Relaxed structures: Mn2Co4AlGe

In Mn2Co4AlGe, one Mn atom in 8 was replaced by Fe, Cu or Mo. All runs used one cell of 32 atoms, in which the atoms and the lattice relaxed.

Mn2Co4AlGe (R-3m), spin-polarized, relaxed in PBEsol:
{"group": "R-3m", "cell": {"a": 3.987, "c": 19.535}, "sites": [["Al", "3a", 0, 0, 0], ["Co", "6c", 0, 0, 0.1259], ["Co", "6c", 0, 0, 0.376], ["Ge", "3b", 0, 0, 0.5], ["Mn", "6c", 0, 0, 0.2516]]}

Fe substituting for Mn in Mn2Co4AlGe (R-3m), 1 in 8, spin-polarized, relaxed in PBEsol:
{"group": "R3m", "cell": {"a": 7.975, "c": 19.537}, "sites": [["Al", "3a", 0, 0, 0], ["Al", "9b", 0.0011, 0.5006, 0.9998], ["Co", "3a", 0, 0, 0.1257], ["Co", "3a", 0, 0, 0.3762], ["Co", "3a", 0, 0, 0.6247], ["Co", "3a", 0, 0, 0.8732], ["Co", "9b", 0.0002, 0.5001, 0.624], ["Co", "9b", 0.0023, 0.5011, 0.3763], ["Co", "9b", 0.167, 0.3339, 0.2075], ["Co", "9b", 0.1677, 0.3354, 0.4589], ["Fe", "3a", 0, 0, 0.748], ["Ge", "3a", 0, 0, 0.5], ["Ge", "9b", 0.1674, 0.3347, 0.8337], ["Mn", "3a", 0, 0, 0.2516], ["Mn", "9b", 0.1667, 0.3333, 0.0817], ["Mn", "9b", 0.1667, 0.3335, 0.5849]]}

Fe substituting for Mn in Mn2Co4AlGe (R-3m), 1 in 8, spin-polarized, relaxed in r2SCAN:
{"group": "R3m", "cell": {"a": 8.023, "c": 19.653}, "sites": [["Al", "3a", 0, 0, 0.5], ["Al", "9b", 0.1673, 0.3346, 0.8336], ["Co", "3a", 0, 0, 0.124], ["Co", "3a", 0, 0, 0.3743], ["Co", "3a", 0, 0, 0.6268], ["Co", "3a", 0, 0, 0.8749], ["Co", "9b", 0.0001, 0.5, 0.8759], ["Co", "9b", 0.0003, 0.5002, 0.6258], ["Co", "9b", 0.0025, 0.5012, 0.3745], ["Co", "9b", 0.1681, 0.3362, 0.4571], ["Fe", "3a", 0, 0, 0.7518], ["Ge", "3a", 0, 0, 0], ["Ge", "9b", 0.0015, 0.5007, 0.9996], ["Mn", "3a", 0, 0, 0.2484], ["Mn", "9b", 0.0001, 0.5001, 0.2485], ["Mn", "9b", 0.1667, 0.3333, 0.085]]}

Cu substituting for Mn in Mn2Co4AlGe (R-3m), 1 in 8, spin-polarized, relaxed in PBEsol:
{"group": "R3m", "cell": {"a": 7.969, "c": 19.521}, "sites": [["Al", "3a", 0, 0, 0.5004], ["Al", "9b", 0.0017, 0.5008, 0.4996], ["Co", "3a", 0, 0, 0.1244], ["Co", "3a", 0, 0, 0.3741], ["Co", "3a", 0, 0, 0.6264], ["Co", "3a", 0, 0, 0.8784], ["Co", "9b", 0.0008, 0.5004, 0.8758], ["Co", "9b", 0.0028, 0.5014, 0.1238], ["Co", "9b", 0.1667, 0.3333, 0.959], ["Co", "9b", 0.1672, 0.3344, 0.7069], ["Cu", "3a", 0, 0, 0.7538], ["Ge", "3a", 0, 0, 0.0007], ["Ge", "9b", 0.0004, 0.5002, 0.9998], ["Mn", "3a", 0, 0, 0.2484], ["Mn", "9b", 0.0003, 0.5002, 0.7515], ["Mn", "9b", 0.0007, 0.5003, 0.2481]]}

Cu substituting for Mn in Mn2Co4AlGe (R-3m), 1 in 8, spin-polarized, relaxed in r2SCAN:
{"group": "R3m", "cell": {"a": 8.033, "c": 19.676}, "sites": [["Al", "3a", 0, 0, 0.5002], ["Al", "9b", 0.1677, 0.3354, 0.8338], ["Co", "3a", 0, 0, 0.1241], ["Co", "3a", 0, 0, 0.3744], ["Co", "3a", 0, 0, 0.6287], ["Co", "3a", 0, 0, 0.8757], ["Co", "9b", 0.0003, 0.5002, 0.8758], ["Co", "9b", 0.0007, 0.5004, 0.6257], ["Co", "9b", 0.0046, 0.5023, 0.3744], ["Co", "9b", 0.1686, 0.3371, 0.4565], ["Cu", "3a", 0, 0, 0.7531], ["Ge", "3a", 0, 0, 0.0003], ["Ge", "9b", 0.0037, 0.5019, 0.999], ["Mn", "3a", 0, 0, 0.2484], ["Mn", "9b", 0.0001, 0.5, 0.7516], ["Mn", "9b", 0.0004, 0.5002, 0.2483]]}

Mo substituting for Mn in Mn2Co4AlGe (R-3m), 1 in 8, spin-polarized, relaxed in PBEsol:
{"group": "R3m", "cell": {"a": 8.017, "c": 19.64}, "sites": [["Al", "3a", 0, 0, 0.4997], ["Al", "9b", 0.1691, 0.3383, 0.8345], ["Co", "3a", 0, 0, 0.1234], ["Co", "3a", 0, 0, 0.3744], ["Co", "3a", 0, 0, 0.6252], ["Co", "3a", 0, 0, 0.8749], ["Co", "9b", 0.0008, 0.5004, 0.6262], ["Co", "9b", 0.1669, 0.3337, 0.7077], ["Co", "9b", 0.1672, 0.3343, 0.4575], ["Co", "9b", 0.1673, 0.3346, 0.2094], ["Ge", "3a", 0, 0, 0.9997], ["Ge", "9b", 0.0042, 0.5021, 0.999], ["Mn", "3a", 0, 0, 0.2484], ["Mn", "9b", 0.1668, 0.3337, 0.5819], ["Mn", "9b", 0.1669, 0.3338, 0.0852], ["Mo", "3a", 0, 0, 0.7506]]}

Mo substituting for Mn in Mn2Co4AlGe (R-3m), 1 in 8, spin-polarized, relaxed in r2SCAN:
{"group": "R3m", "cell": {"a": 8.067, "c": 19.761}, "sites": [["Al", "3a", 0, 0, 0.0002], ["Al", "9b", 0.0053, 0.5027, 0.9987], ["Co", "3a", 0, 0, 0.1254], ["Co", "3a", 0, 0, 0.3764], ["Co", "3a", 0, 0, 0.6257], ["Co", "3a", 0, 0, 0.8743], ["Co", "9b", 0.0012, 0.5006, 0.624], ["Co", "9b", 0.0023, 0.5011, 0.376], ["Co", "9b", 0.1672, 0.3343, 0.2073], ["Co", "9b", 0.1673, 0.3346, 0.4587], ["Ge", "3a", 0, 0, 0.5003], ["Ge", "9b", 0.1692, 0.3385, 0.8346], ["Mn", "3a", 0, 0, 0.2516], ["Mn", "9b", 0.0002, 0.5001, 0.2514], ["Mn", "9b", 0.0004, 0.5002, 0.7482], ["Mo", "3a", 0, 0, 0.7496]]}
